Relaxed point defects in Hg2Ta2O7 (Fd-3m)

Each is one defect in a periodic cell, named by the atoms that it adds and removes. Nearby atoms may have rearranged, and its site needn't be the most stable one. Unless it was free, the lattice is the bulk crystal's, which may come from another functional.

O in place of one Ta atom (Hg16O57Ta15, charge -4, atomic moments summing to 0.9 μB), loosely relaxed in r2SCAN:
88
Lattice="0 10.4817 0 -10.4817 0 0 0 0 10.4817" pbc="T T T"
Hg -2.563 2.596 0.021
Hg -10.472 5.244 0.002
Ta -5.333 5.158 0.041
Hg -7.868 7.903 0.019
O -6.592 3.909 0.7
O -1.313 9.134 0.922
O -7.304 1.221 1.227
O -9.285 3.171 1.21
O -4.127 1.342 1.309
O -3.917 4.626 1.309
O -9.155 6.349 1.317
O -5.872 6.599 1.297
O -1.939 6.621 1.355
O -3.843 8.552 1.368
O -1.173 1.436 1.515
O -9.006 9.307 1.501
O -1.277 4.051 1.979
O -6.4 9.239 1.994
Hg -2.629 0.019 2.618
Ta -0.086 2.547 2.554
Hg -5.354 2.563 2.615
Hg -7.927 5.123 2.616
Ta -2.609 5.268 2.643
Hg -10.447 7.857 2.619
Ta -5.211 7.878 2.645
Ta -7.923 10.401 2.556
O -9.252 1.23 3.167
O -3.91 6.574 3.373
O -6.571 0.641 3.937
O -9.852 3.912 3.92
O -6.588 3.895 3.905
O -3.324 3.974 3.936
O -6.509 7.168 3.932
O -1.278 2.023 4.047
O -1.295 5.968 3.958
O -8.462 9.207 4.044
O -4.503 9.189 3.971
O -1.302 9.171 4.057
O -3.976 1.365 4.546
O -9.119 6.509 4.541
Hg -7.901 2.578 5.172
Ta -7.85 7.85 5.25
Hg -0.004 10.477 5.226
Ta -5.241 0.008 5.263
Ta -2.634 2.634 5.251
Ta -10.475 5.238 5.257
Hg -5.243 5.238 5.252
Hg -2.576 7.901 5.326
O -1.328 3.97 5.962
O -6.514 9.155 5.962
O -9.187 1.293 6.39
O -5.961 1.333 6.542
O -2.013 1.288 6.464
O -9.147 4.515 6.527
O -9.196 8.471 6.464
O -3.936 3.375 6.565
O -7.113 6.543 6.559
O -3.897 6.586 6.585
O -0.626 6.583 6.559
O -3.901 9.864 6.575
O -6.542 3.94 7.125
O -1.214 9.269 7.318
Hg -2.585 5.284 7.846
Hg -5.193 7.902 7.843
Ta -5.248 2.627 7.867
Hg -0.01 2.579 7.895
Ta -7.857 5.232 7.863
Ta -10.396 7.938 7.948
Hg -7.903 10.461 7.897
Ta -2.536 0.09 7.952
O -4.035 1.281 8.487
O -9.225 6.425 8.472
O -1.478 1.2 9.019
O -9.278 8.975 9.023
O -6.491 2.021 9.202
O -8.469 3.978 9.188
O -4.551 3.96 9.184
O -1.305 4.13 9.175
O -6.55 5.949 9.189
O -6.342 9.187 9.168
O -1.239 7.281 9.256
O -3.194 9.258 9.27
O -9.1 1.362 9.41
O -3.947 6.551 9.8
Ta -8.01 2.473 10.383
Ta -2.695 7.788 10.442
Hg -5.233 0.02 10.479
O -0.642 9.82 10.464

Hg in place of one O atom (Hg17O55Ta16, charge +2), loosely relaxed in r2SCAN:
88
Lattice="0 10.4817 0 -10.4817 0 0 0 0 10.4817" pbc="T T T"
Ta -5.254 5.227 0.072
O -1.336 9.146 0.643
O -6.578 3.904 0.69
O -3.759 1.134 1.135
O -9.348 6.723 1.135
O -7.206 1.307 1.325
O -0.695 1.289 1.282
O -9.174 3.276 1.325
O -1.972 6.533 1.282
O -3.948 8.511 1.282
O -9.193 9.787 1.282
O -3.949 4.53 1.361
O -5.95 6.533 1.361
O -1.358 3.904 1.936
O -6.577 9.124 1.936
Hg -4.69 2.552 2.545
Hg -7.93 5.793 2.545
Ta -0.043 2.6 2.611
Ta -2.571 5.293 2.637
Ta -5.188 7.911 2.637
Hg -0.062 7.934 2.583
Ta -7.882 10.438 2.611
Hg -2.548 10.42 2.583
O -9.22 1.262 3.287
Hg -7.218 3.264 3.263
O -3.861 6.62 3.299
O -6.607 0.671 3.923
O -1.393 1.96 3.895
O -9.81 3.875 3.923
O -1.254 5.891 3.906
O -8.522 9.088 3.895
O -4.591 9.227 3.906
O -1.313 9.168 3.944
O -3.419 4.03 4.007
O -6.451 7.063 4.007
O -3.982 1.381 4.534
O -9.101 6.5 4.534
Ta -5.262 0.069 5.233
Ta -10.413 5.219 5.233
Hg -0.03 10.451 5.241
Ta -2.597 2.654 5.287
Hg -5.166 5.315 5.291
Ta -7.828 7.885 5.286
Hg -2.602 7.879 5.271
Hg -7.94 2.542 5.769
O -1.29 3.929 5.902
O -6.553 9.192 5.902
O -5.966 1.347 6.544
O -1.988 1.308 6.528
O -9.135 4.516 6.544
O -0.655 6.531 6.507
O -9.173 8.493 6.528
O -3.951 9.827 6.507
O -3.919 3.336 6.585
O -7.145 6.563 6.585
O -3.849 6.632 6.636
O -9.348 1.133 6.725
O -6.509 3.972 7.107
O -1.326 9.156 7.137
Ta -0.03 7.842 7.834
Ta -2.64 10.452 7.834
Ta -5.205 2.644 7.908
Hg -0.06 2.588 7.931
Ta -7.838 5.276 7.907
Hg -2.607 5.265 7.872
Hg -5.216 7.875 7.872
Hg -7.894 10.421 7.931
O -3.947 1.294 8.496
O -9.188 6.535 8.496
O -1.332 0.657 9.138
O -6.569 1.938 9.147
O -8.543 3.913 9.148
O -1.337 7.156 9.131
O -9.825 9.149 9.138
O -3.325 9.145 9.131
O -4.587 3.915 9.214
O -1.314 3.951 9.158
O -6.566 5.895 9.214
O -6.53 9.167 9.158
O -9.19 1.291 9.795
O -3.961 6.52 9.827
Hg -2.545 2.588 10.418
Hg -0.027 5.239 10.449
Ta -2.643 7.839 10.439
Hg -7.893 7.938 10.418
Hg -5.242 10.455 10.45
Ta -7.877 2.605 10.456
Ta -0.018 10.464 10.462

Hg in place of one O atom (Hg17O55Ta16, charge +4), loosely relaxed in r2SCAN:
88
Lattice="0 10.4817 0 -10.4817 0 0 0 0 10.4817" pbc="T T T"
Ta -5.207 5.247 0.002
Hg -0.109 5.326 0.022
Ta -2.492 7.852 0.014
Hg -2.362 2.749 0.083
Hg -5.129 1.393 0.338
O -6.529 3.858 0.67
O -1.145 9.165 0.704
O -8.799 10.345 1.092
O -3.9 4.558 1.338
O -5.889 6.587 1.292
O -3.945 8.629 1.257
O -0.647 1.32 1.35
O -9.217 6.507 1.385
O -1.889 6.575 1.357
O -8.905 2.951 1.508
O -3.573 1.58 1.63
O -1.168 3.962 1.981
O -6.539 9.2 2.016
Ta -2.581 5.203 2.639
Hg -7.88 5.26 2.649
Ta -10.438 2.547 2.728
Ta -5.236 7.82 2.706
Hg -0.094 7.772 2.695
Hg -2.556 10.418 2.676
Ta -7.929 10.333 2.779
Hg -5.203 2.786 2.91
O -3.858 6.594 3.26
O -9.244 1.162 3.482
O -6.522 0.819 3.723
O -8.685 8.961 3.763
O -6.53 7.157 3.946
O -4.548 9.2 3.927
O -1.339 1.956 3.975
O -9.79 3.887 4
O -6.634 4.046 4.049
O -3.297 3.971 3.968
O -1.305 5.91 3.97
O -1.332 9.158 3.985
O -3.978 1.373 4.597
O -9.164 6.485 4.575
Ta -5.25 0.03 5.217
Hg -5.21 5.265 5.221
Ta -7.91 7.802 5.244
Hg -2.611 7.87 5.239
Hg -0.07 0.006 5.301
Hg -7.916 2.644 5.277
Ta -2.613 2.615 5.27
Ta -0.024 5.227 5.28
O -6.683 9.264 5.676
O -1.36 3.954 5.977
O -9.235 1.344 6.529
O -6.01 1.316 6.54
O -4.055 3.351 6.53
O -7.149 6.513 6.51
O -3.886 6.527 6.498
O -9.181 8.559 6.49
O -2.025 1.356 6.61
O -9.204 4.581 6.638
O -0.663 6.587 6.562
O -4.02 9.829 6.563
O -1.331 9.239 7.168
O -6.803 3.733 7.522
Hg -5.264 7.787 7.603
Hg -7.942 0.075 7.782
Ta -5.24 2.635 7.8
Hg -0.077 2.657 7.805
Ta -0.031 7.941 7.806
Ta -2.687 0.021 7.915
Ta -7.887 5.336 7.862
Hg -2.638 5.271 7.867
O -4.06 1.256 8.547
O -9.143 6.669 8.506
O -6.837 8.895 8.757
O -1.332 4.016 9.123
O -1.372 0.71 9.219
O -4.602 3.858 9.208
O -6.506 5.914 9.16
O -1.252 7.206 9.175
O -3.203 9.138 9.181
O -9.783 9.243 9.163
O -6.606 1.729 9.428
O -8.73 4.254 9.396
O -9.313 1.56 9.613
O -3.852 6.535 9.865
Ta -8.031 2.845 10.338
Hg -5.455 9.098 10.278
Ta -10.452 0.092 10.44
Hg -8.12 7.743 10.413

Hg in place of one O atom (Hg17O55Ta16, charge +3, atomic moments summing to 0.8 μB), loosely relaxed in r2SCAN:
88
Lattice="0 10.4817 0 -10.4817 0 0 0 0 10.4817" pbc="T T T"
Ta -5.276 5.205 0.111
O -1.36 9.122 0.61
O -6.619 3.862 0.851
O -3.75 1.118 1.115
O -9.364 6.732 1.115
O -1.977 6.506 1.24
O -3.975 8.505 1.24
O -7.252 1.257 1.303
O -0.721 1.267 1.255
O -9.224 3.23 1.304
O -9.214 9.761 1.255
O -3.994 4.527 1.488
O -5.954 6.487 1.488
O -1.379 3.892 1.961
O -6.59 9.102 1.961
Hg -4.633 2.573 2.554
Ta -0.078 2.557 2.592
Ta -2.548 5.319 2.646
Hg -7.909 5.848 2.554
Ta -5.162 7.934 2.646
Hg -0.082 7.932 2.559
Ta -7.924 10.403 2.592
Hg -2.55 10.4 2.559
Hg -7.293 3.189 3.127
O -9.33 1.151 3.272
O -3.715 6.766 3.324
O -1.109 5.853 3.837
O -4.629 9.372 3.837
O -6.697 0.802 3.918
O -1.454 1.99 3.879
O -9.679 3.784 3.918
O -8.492 9.028 3.879
O -1.31 9.172 3.922
O -3.393 4.174 4.128
O -6.307 7.088 4.129
O -4.072 1.539 4.525
O -8.943 6.41 4.525
Ta -5.296 0.119 5.207
Ta -10.363 5.186 5.207
Hg -0.028 10.454 5.238
Ta -2.596 2.685 5.308
Hg -5.108 5.373 5.273
Ta -7.797 7.886 5.308
Hg -2.591 7.89 5.27
Hg -7.932 2.55 5.723
O -1.201 3.9 5.877
O -6.582 9.281 5.877
O -0.577 6.503 6.447
O -3.979 9.905 6.447
O -1.997 1.298 6.502
O -6.004 1.442 6.525
O -9.04 4.478 6.525
O -9.183 8.485 6.502
O -9.344 1.138 6.733
O -3.827 3.364 6.703
O -7.118 6.655 6.703
O -3.818 6.663 6.676
O -1.358 9.124 7.1
O -6.423 4.059 7.157
Ta -0.036 7.824 7.81
Ta -2.658 10.446 7.81
Hg -0.062 2.578 7.918
Ta -5.205 2.659 7.917
Ta -7.823 5.277 7.918
Hg -2.599 5.252 7.877
Hg -5.229 7.882 7.877
Hg -7.904 10.419 7.918
O -3.971 1.267 8.488
O -9.215 6.51 8.488
O -1.349 0.632 9.107
O -1.38 7.131 9.075
O -9.85 9.133 9.107
O -3.351 9.102 9.075
O -6.575 1.947 9.159
O -8.534 3.907 9.159
O -1.309 3.928 9.156
O -6.553 9.173 9.156
O -4.624 3.854 9.344
O -6.628 5.858 9.344
O -9.21 1.271 9.788
O -4.003 6.478 9.887
Ta -7.91 2.572 10.435
Hg -2.551 2.563 10.39
Hg -0.023 5.226 10.443
Ta -2.659 7.823 10.408
Hg -7.918 7.931 10.39
Ta -0.043 10.438 10.432
Hg -5.255 10.458 10.443

Hg in place of one Ta atom (Hg17O56Ta15, charge -3), loosely relaxed in r2SCAN:
88
Lattice="0 10.4817 0 -10.4817 0 0 0 0 10.4817" pbc="T T T"
Hg -5.242 0 0
Hg -2.597 2.599 0.005
Ta -5.243 5.242 0
Hg 0 5.24 0
Hg -7.882 7.883 0.001
Hg 0.001 10.479 0
Ta -2.586 7.895 0.056
O -6.57 3.918 0.645
O -1.423 9.044 1.069
O -7.309 1.229 1.23
O -9.261 3.171 1.226
O -4.1 1.309 1.313
O -3.954 4.546 1.319
O -9.173 6.378 1.313
O -5.938 6.537 1.318
O -1.996 6.479 1.297
O -3.993 8.49 1.305
O -1.087 1.429 1.444
O -9.038 9.391 1.441
O -1.299 4.003 1.993
O -6.466 9.194 1.997
Hg -5.295 2.598 2.606
Ta -0.065 2.585 2.587
Hg -7.884 5.184 2.604
Ta -2.632 5.242 2.629
Hg -10.479 7.881 2.596
Ta -5.239 7.853 2.63
Ta -7.894 10.419 2.588
Hg -2.601 10.477 2.595
O -9.257 1.226 3.169
O -3.93 6.552 3.361
O -6.569 0.649 3.92
O -9.835 3.912 3.917
O -6.587 3.896 3.893
O -3.362 3.94 3.934
O -1.318 5.939 3.946
O -6.543 7.124 3.934
O -1.296 2.002 4.009
O -8.479 9.188 4.008
O -4.54 9.161 3.956
O -1.308 9.175 4.091
O -3.954 1.324 4.545
O -9.159 6.53 4.541
Ta -5.24 0.001 5.242
Hg -7.88 2.6 5.194
Ta -2.635 2.635 5.241
Hg -5.241 5.24 5.241
Ta 0 5.242 5.239
Ta -7.849 7.85 5.241
Hg -0.001 10.481 5.242
Hg -2.601 7.882 5.289
O -1.324 3.959 5.938
O -6.524 9.158 5.94
O -9.176 1.308 6.391
O -5.939 1.32 6.529
O -2 1.3 6.479
O -9.163 4.544 6.525
O -7.123 6.543 6.547
O -9.182 8.483 6.479
O -3.938 3.361 6.551
O -3.897 6.587 6.587
O -0.65 6.574 6.557
O -3.91 9.836 6.565
O -6.554 3.929 7.119
O -1.221 9.264 7.318
Hg -7.884 0 7.887
Ta -2.586 0.066 7.896
Hg -10.48 2.6 7.889
Ta -5.244 2.632 7.852
Ta -7.853 5.238 7.851
Hg -2.6 5.297 7.878
Ta -10.42 7.895 7.893
Hg -5.185 7.884 7.878
O -4.012 1.293 8.488
O -9.193 6.468 8.484
O -1.442 1.094 9.047
O -9.393 9.038 9.047
O -6.485 1.995 9.181
O -8.491 3.994 9.176
O -4.55 3.952 9.163
O -1.31 4.101 9.168
O -6.539 5.938 9.165
O -1.231 7.305 9.248
O -6.38 9.175 9.166
O -3.171 9.259 9.256
O -9.052 1.425 9.413
O -3.92 6.568 9.836
Ta -7.899 2.585 10.424

Hg in place of one Ta atom (Hg17O56Ta15, charge -2, atomic moments summing to 0.9 μB), loosely relaxed in r2SCAN:
88
Lattice="0 10.4817 0 -10.4817 0 0 0 0 10.4817" pbc="T T T"
Hg -5.241 0.002 0
Ta -5.243 5.241 0.001
Hg -0.001 5.241 0
Hg -7.88 7.877 0.009
Ta -2.606 7.878 0.026
Hg 0.001 10.478 0.001
O -6.57 3.913 0.661
O -1.345 9.114 0.946
O -7.299 1.232 1.24
O -9.247 3.191 1.24
O -4.083 1.317 1.316
O -3.931 4.568 1.302
O -9.165 6.371 1.321
O -1.966 6.538 1.321
O -5.908 6.556 1.31
O -3.923 8.516 1.336
O -1.028 1.399 1.398
O -9.02 9.374 1.456
O -1.303 3.985 1.973
O -6.442 9.206 1.99
Hg -5.285 2.595 2.623
Ta -0.043 2.597 2.601
Hg -7.876 5.195 2.624
Ta -2.622 5.247 2.628
Hg -10.47 7.879 2.591
Ta -5.225 7.859 2.639
Ta -7.883 10.414 2.599
Hg -2.592 10.48 2.582
O -9.254 1.222 3.166
O -3.918 6.553 3.356
O -6.571 0.651 3.927
O -9.83 3.905 3.923
O -6.583 3.899 3.899
O -3.353 3.95 3.926
O -1.302 5.939 3.934
O -6.53 7.14 3.938
O -1.317 1.991 3.968
O -8.48 9.19 4.023
O -4.529 9.165 3.958
O -1.303 9.175 4.057
O -3.964 1.333 4.54
O -9.151 6.531 4.558
Ta -5.24 0 5.242
Hg 0 0.001 5.241
Hg -7.875 2.597 5.212
Ta -2.64 2.634 5.233
Hg -5.241 5.242 5.241
Ta 0 5.241 5.239
Ta -7.841 7.85 5.251
Hg -2.61 7.885 5.27
O -1.333 3.959 5.921
O -6.514 9.149 5.944
O -9.178 1.306 6.429
O -5.95 1.318 6.525
O -1.999 1.298 6.465
O -3.952 3.345 6.545
O -9.178 4.545 6.539
O -9.162 8.494 6.518
O -7.131 6.532 6.556
O -3.899 6.583 6.584
O -0.655 6.583 6.551
O -3.907 9.835 6.558
O -6.565 3.928 7.124
O -1.223 9.266 7.32
Ta -5.256 2.624 7.844
Ta -2.598 0.071 7.886
Hg -0.011 2.601 7.893
Ta -7.862 5.234 7.853
Hg -2.607 5.284 7.859
Ta -10.441 7.883 7.881
Hg -5.198 7.888 7.859
Hg -7.89 10.479 7.901
O -4.036 1.283 8.495
O -9.189 6.488 8.504
O -1.459 1.107 9.032
O -6.556 1.967 9.147
O -9.453 9.07 9.092
O -8.521 3.935 9.152
O -4.579 3.934 9.17
O -1.318 4.107 9.163
O -6.562 5.916 9.183
O -1.244 7.287 9.233
O -6.397 9.167 9.167
O -3.182 9.254 9.244
O -9.132 1.357 9.535
O -3.92 6.573 9.82
Ta -7.877 2.602 10.455
Hg -2.6 2.602 10.476

Ta in place of one O atom (Hg16O55Ta17, charge +1), loosely relaxed in r2SCAN:
88
Lattice="0 10.4817 0 -10.4817 0 0 0 0 10.4817" pbc="T T T"
Ta -5.275 5.207 0.088
O -1.316 9.166 0.686
O -6.613 3.868 0.767
O -3.717 1.188 1.195
O -9.293 6.764 1.194
O -0.63 1.303 1.303
O -1.923 6.573 1.316
O -3.909 8.559 1.317
O -9.179 9.851 1.304
O -7.246 1.42 1.414
O -9.062 3.236 1.414
O -3.903 4.605 1.361
O -5.877 6.579 1.361
O -1.284 3.967 1.869
O -6.515 9.198 1.869
Hg -4.92 2.571 2.568
Ta -0.203 2.606 2.609
Hg -7.911 5.561 2.568
Hg -0.09 7.883 2.622
Ta -7.876 10.278 2.609
Hg -2.599 10.392 2.622
Ta -2.608 5.309 2.659
Ta -5.173 7.874 2.659
Ta -7.677 2.807 2.801
O -9.058 1.424 3.238
O -3.887 6.595 3.34
O -6.621 0.786 3.867
O -9.696 3.861 3.866
O -1.205 5.902 3.898
O -4.58 9.276 3.898
O -1.292 1.866 3.964
O -3.138 3.954 3.953
O -6.528 7.344 3.952
O -1.339 9.142 3.993
O -8.616 9.19 3.964
Hg -6.016 4.466 4.471
O -3.906 1.363 4.605
O -9.118 6.575 4.605
Ta -5.275 0.088 5.207
Ta -10.393 5.207 5.207
Ta -2.608 2.658 5.309
Ta -7.823 7.873 5.309
Hg -2.619 7.863 5.313
Hg -0.037 10.444 5.337
Hg -7.907 2.575 5.576
O -1.207 3.899 5.899
O -6.583 9.275 5.899
O -0.594 6.524 6.523
O -3.957 9.887 6.523
O -1.926 1.32 6.576
O -5.877 1.363 6.577
O -3.891 3.339 6.592
O -9.119 4.605 6.577
O -7.142 6.591 6.592
O -9.162 8.555 6.576
O -9.291 1.192 6.749
O -3.782 6.7 6.701
O -1.312 9.17 7.205
O -6.536 3.946 7.356
Ta -0.019 7.829 7.833
Ta -2.652 10.463 7.833
Hg -0.088 2.62 7.886
Ta -5.171 2.657 7.877
Ta -7.824 5.311 7.877
Hg -2.618 5.313 7.867
Hg -5.169 7.863 7.868
Hg -7.862 10.394 7.885
O -3.91 1.315 8.568
O -9.166 6.571 8.568
O -1.337 3.997 9.139
O -6.484 9.145 9.139
O -1.317 0.693 9.169
O -6.517 1.865 9.195
O -8.616 3.965 9.194
O -1.315 7.198 9.167
O -9.789 9.164 9.169
O -3.283 9.167 9.167
O -4.574 3.9 9.274
O -6.581 5.908 9.274
O -9.18 1.301 9.824
O -3.957 6.524 9.881
Ta -7.88 2.602 10.278
Hg -2.596 2.624 10.395
Hg -0.03 5.334 10.449
Hg -7.858 7.886 10.395
Ta -0.058 10.424 10.424
Hg -5.148 10.451 10.449
Ta -2.653 7.828 10.464

Ta in place of one O atom (Hg16O55Ta17, charge +5), loosely relaxed in r2SCAN:
88
Lattice="0 10.4817 0 -10.4817 0 0 0 0 10.4817" pbc="T T T"
Ta -5.244 5.237 0.209
O -1.353 9.129 0.647
O -3.716 1.13 1.13
O -9.352 6.766 1.13
O -7.318 1.346 1.348
O -0.7 1.261 1.255
O -9.136 3.164 1.348
O -6.709 3.771 1.326
O -1.948 6.52 1.26
O -3.961 8.534 1.26
O -9.221 9.782 1.255
O -3.972 4.535 1.566
O -5.946 6.51 1.566
O -1.315 3.926 1.892
O -6.556 9.167 1.892
Hg -4.672 2.548 2.543
Ta -0.231 2.524 2.531
Hg -7.935 5.808 2.543
Ta -7.959 10.249 2.531
Hg -0.121 7.883 2.602
Hg -2.598 10.36 2.602
Ta -2.547 5.338 2.711
Ta -5.143 7.934 2.711
Ta -7.714 2.769 2.779
O -9.143 1.338 3.161
O -3.702 6.779 3.324
O -6.721 1.296 3.775
O -9.185 3.76 3.776
O -0.97 5.767 3.791
O -4.714 9.512 3.791
O -1.334 1.893 3.917
O -8.589 9.148 3.917
O -1.361 9.121 3.967
O -3.153 4.133 4.126
O -6.35 7.329 4.125
O -3.988 1.578 4.533
O -8.904 6.494 4.532
Hg -5.926 4.554 4.56
Ta -5.251 0.211 5.232
Ta -10.27 5.23 5.232
Ta -2.555 2.718 5.335
Ta -7.764 7.927 5.335
Hg -2.629 7.853 5.319
Hg -0.066 10.416 5.294
Hg -7.935 2.548 5.814
O -0.98 3.796 5.77
O -6.685 9.501 5.77
O -0.509 6.452 6.45
O -1.949 1.269 6.52
O -5.958 1.566 6.509
O -8.916 4.525 6.51
O -9.212 8.532 6.52
O -4.029 9.973 6.45
O -3.791 6.691 6.691
O -9.356 1.126 6.765
O -3.719 3.327 6.77
O -7.154 6.763 6.77
O -1.379 9.103 7.147
O -6.36 4.121 7.335
Hg -2.626 5.319 7.85
Ta -0.03 7.821 7.816
Hg -5.162 7.856 7.85
Ta -2.661 10.452 7.816
Hg -0.122 2.602 7.88
Ta -5.149 2.71 7.936
Ta -7.771 5.333 7.936
Hg -7.88 10.359 7.88
O -3.963 1.263 8.535
O -9.219 6.519 8.534
O -1.355 0.647 9.127
O -1.363 3.97 9.115
O -1.375 7.156 9.101
O -9.835 9.127 9.127
O -6.512 9.119 9.115
O -3.325 9.107 9.101
O -6.561 1.889 9.166
O -8.593 3.92 9.165
O -4.718 3.789 9.512
O -6.693 5.764 9.512
O -9.226 1.256 9.773
O -4.028 6.454 9.961
Ta -7.962 2.52 10.256
Hg -2.597 2.601 10.356
Hg -0.063 5.295 10.414
Ta -2.659 7.823 10.446
Hg -7.881 7.884 10.356
Hg -5.186 10.419 10.414
Ta -0.102 10.38 10.381

Ta in place of one O atom (Hg16O55Ta17, charge +7), loosely relaxed in r2SCAN:
88
Lattice="0 10.4817 0 -10.4817 0 0 0 0 10.4817" pbc="T T T"
Hg -2.604 2.557 0
Ta -7.754 2.671 0.241
O -1.341 9.226 0.6
O -3.741 1.075 1.111
O -6.366 3.929 1.119
O -9.392 6.595 1.162
O -0.638 1.296 1.324
O -1.964 6.557 1.258
O -3.96 8.479 1.256
O -3.988 4.612 1.379
O -5.904 6.367 1.369
O -9.374 9.603 1.393
O -9.098 3.241 1.551
O -6.746 8.982 1.647
O -7.045 1.263 1.687
O -1.279 3.909 1.992
Ta -5.309 8.009 2.484
Ta -8.067 10.279 2.481
Hg -8.421 5.246 2.624
Ta -2.454 5.289 2.552
Hg -0.119 7.832 2.586
Hg -2.511 10.397 2.554
Hg -5.232 1.816 2.728
Ta -0.053 2.498 2.714
Ta -5.445 4.995 2.836
O -4.041 6.506 3.183
O -9.236 1.105 3.39
O -5.051 9.458 3.704
O -3.78 4.066 3.8
O -6.421 6.738 3.787
O -1.527 1.996 3.888
O -6.62 3.973 3.927
O -1.326 5.957 3.939
O -1.322 9.133 3.93
O -8.033 9.175 4.005
O -9.847 3.78 4.113
O -4.172 1.315 4.54
O -9.161 6.462 4.546
Ta -2.808 2.69 5.2
Ta -7.757 7.657 5.247
Hg -0.004 10.455 5.248
Hg -7.946 2.627 5.297
Ta -0.054 5.198 5.314
Hg -2.51 7.776 5.286
Ta -5.142 10.277 5.471
O -1.578 4.055 5.783
Hg -5.207 5.238 5.835
O -6.302 8.825 5.968
O -3.687 9.68 6.394
O -6.081 1.13 6.5
O -2.111 1.43 6.474
O -4.165 3.275 6.511
O -7.159 6.286 6.519
O -0.639 6.604 6.533
O -9.012 8.401 6.48
O -9.209 1.266 6.606
O -9.388 4.508 6.744
O -3.732 6.64 6.762
O -1.134 9.292 7.123
O -6.775 3.688 7.238
Ta -2.486 0.048 7.821
Ta -10.402 7.885 7.825
Ta -5.354 2.468 7.899
Hg -10.477 2.588 7.859
Ta -7.952 5.119 7.942
Hg -2.501 5.226 7.918
Hg -7.889 10.449 7.878
Hg -5.184 7.869 7.955
O -4.01 1.166 8.362
O -9.125 6.563 8.538
O -1.222 0.774 9.104
O -4.576 3.816 9.138
O -1.255 7.229 9.125
O -9.745 9.238 9.134
O -6.552 9.165 9.113
O -3.226 9.175 9.056
O -1.311 3.859 9.184
O -6.565 5.839 9.182
O -6.487 1.945 9.397
O -8.445 3.908 9.427
O -3.902 6.517 9.796
O -8.962 1.24 10.183
Ta -5.156 5.211 10.294
Hg -5.19 10.402 10.349
Ta -10.466 0.04 10.421
Hg -0.059 5.205 10.405
Hg -7.908 7.779 10.366
Ta -2.555 7.921 10.377

Ta in place of one O atom (Hg16O55Ta17, charge -1), loosely relaxed in r2SCAN:
88
Lattice="0 10.4817 0 -10.4817 0 0 0 0 10.4817" pbc="T T T"
Ta 0.001 -0.001 0.002
O -6.55 3.925 0.591
O -1.309 9.168 0.668
O -3.755 1.125 1.134
O -9.327 6.698 1.171
O -7.235 1.283 1.28
O -0.705 1.3 1.294
O -9.197 3.247 1.282
O -3.908 4.617 1.288
O -5.871 6.575 1.289
O -1.921 6.561 1.298
O -3.92 8.557 1.298
O -9.18 9.774 1.297
O -1.315 3.929 1.89
O -6.552 9.171 1.892
Hg -5.002 2.385 2.384
Hg -8.06 5.44 2.425
Ta -0.014 2.617 2.611
Ta -2.607 5.247 2.616
Ta -5.234 7.877 2.615
Hg -0.042 7.903 2.605
Hg -2.567 10.431 2.6
Ta -7.866 10.471 2.612
O -9.191 1.293 3.233
O -3.91 6.573 3.246
O -6.546 0.596 3.922
O -1.305 1.896 3.93
O -9.906 3.933 3.925
Ta -6.546 3.874 3.913
O -3.202 3.927 3.927
O -1.315 5.967 3.931
O -6.553 7.292 3.931
O -8.581 9.182 3.934
O -4.516 9.172 3.93
O -1.305 9.171 3.929
O -3.901 1.285 4.612
O -9.198 6.581 4.611
Ta -2.604 2.614 5.247
Ta -0.01 5.25 5.247
Ta -7.868 7.879 5.247
Ta -5.233 10.474 5.246
Hg -2.584 7.899 5.262
Hg -0.045 10.438 5.262
Hg -5.06 5.425 5.425
Hg -8.072 2.415 5.453
O -1.307 3.93 5.959
O -6.556 9.183 5.959
O -5.857 1.294 6.57
O -1.919 1.296 6.561
O -3.903 3.249 6.576
O -9.192 4.624 6.571
O -7.232 6.583 6.58
O -0.712 6.563 6.558
O -9.186 8.564 6.563
O -3.92 9.774 6.558
O -9.33 1.158 6.711
O -3.804 6.685 6.694
O -1.314 9.167 7.185
O -6.549 3.934 7.291
Ta -5.231 2.618 7.877
Hg -0.045 2.605 7.907
Ta -7.865 5.252 7.876
Hg -2.586 5.26 7.898
Hg -5.226 7.897 7.899
Ta 0 7.859 7.859
Hg -7.882 10.438 7.905
Ta -2.624 10.48 7.859
O -3.916 1.3 8.564
O -9.185 6.563 8.569
O -1.309 0.667 9.168
O -6.551 1.898 9.167
O -8.582 3.931 9.169
O -4.515 3.929 9.176
O -1.305 3.943 9.163
O -6.557 5.965 9.179
O -1.313 7.186 9.167
O -9.811 9.169 9.17
O -6.548 9.17 9.163
O -3.293 9.168 9.167
O -9.183 1.297 9.778
O -3.923 6.56 9.78
Hg -2.567 2.603 10.431
Hg -0.041 5.262 10.44
Hg -7.88 7.903 10.444
Hg -5.22 10.429 10.428
Ta -7.868 2.613 10.465
Ta -5.237 5.247 10.475
Ta -2.623 7.856 10.481
